Relaxed surfaces of PtP2 (Pa-3)

Miller indices refer to the conventional cell with roughly a = 5.7 Å. A slab's termination, or an adsorbate's site, needn't be the most stable one. Unless it was free, the lattice is the bulk crystal's, which may come from another functional.

A (100) slab with C added as an adsorbate (1 C, 16 P and 8 Pt atoms), relaxed in RPBE with the first 16 atoms held:
25
Lattice="5.7809 0 0 0 5.7809 0 0 0 24.1629" pbc="T T F"
P 2.201 0.776 5.919
P 0.689 3.667 5.919
Pt 0.043 0.03 6.634
Pt 2.848 2.921 6.634
P 5.151 2.305 7.056
P 3.521 5.195 7.056
P 2.251 2.175 8.757
P 0.64 5.066 8.757
Pt 5.766 2.82 9.381
Pt 2.906 5.71 9.381
P 5.146 0.565 9.999
P 3.526 3.456 9.999
P 2.255 0.565 11.664
P 0.635 3.456 11.664
Pt 2.875 2.82 12.282
Pt 0.015 5.71 12.282
P 5.148 2.188 12.919
P 3.54 5.064 12.851
P 0.647 5.153 14.547
P 2.317 2.393 14.761
Pt 2.936 5.734 15.004
Pt 5.676 2.974 15.14
C 3.545 3.63 15.439
P 5.084 0.587 15.778
P 4.442 4.176 16.898

A (100) slab (16 P and 8 Pt atoms), relaxed in RPBE with the first 16 atoms held:
24
Lattice="5.7809 0 0 0 5.7809 0 0 0 24.1629" pbc="T T F"
P 2.201 0.776 5.919
P 0.689 3.667 5.919
Pt 0.043 0.03 6.634
Pt 2.848 2.921 6.634
P 5.151 2.305 7.056
P 3.521 5.195 7.056
P 2.251 2.175 8.757
P 0.64 5.066 8.757
Pt 5.766 2.82 9.381
Pt 2.906 5.71 9.381
P 5.146 0.565 9.999
P 3.526 3.456 9.999
P 2.255 0.565 11.664
P 0.635 3.456 11.664
Pt 2.875 2.82 12.282
Pt 0.015 5.71 12.282
P 5.147 2.176 12.91
P 3.527 5.067 12.91
P 2.274 2.302 14.607
P 0.619 5.191 14.607
Pt 2.928 0.021 15.036
Pt 5.744 2.911 15.035
P 5.097 0.764 15.765
P 3.577 3.656 15.766

A (100) slab with CH3 added as an adsorbate (1 C, 3 H, 16 P and 8 Pt atoms), relaxed in RPBE with the first 16 atoms held:
28
Lattice="5.7809 0 0 0 5.7809 0 0 0 24.1629" pbc="T T F"
P 2.201 0.776 5.919
P 0.689 3.667 5.919
Pt 0.043 0.03 6.634
Pt 2.848 2.921 6.634
P 5.151 2.305 7.056
P 3.521 5.195 7.056
P 2.251 2.175 8.757
P 0.64 5.066 8.757
Pt 5.766 2.82 9.381
Pt 2.906 5.71 9.381
P 5.146 0.565 9.999
P 3.526 3.456 9.999
P 2.255 0.565 11.664
P 0.635 3.456 11.664
Pt 2.875 2.82 12.282
Pt 0.015 5.71 12.282
P 5.133 2.181 12.889
P 3.535 5.06 12.894
P 2.293 2.257 14.643
P 0.685 5.121 14.59
Pt 5.778 2.896 15.066
Pt 2.945 5.761 15.071
P 5.13 0.713 15.712
P 3.603 3.601 15.806
C 5.462 0.471 17.527
H 0.722 0.727 17.758
H 5.256 5.215 17.82
H 4.792 1.144 18.078
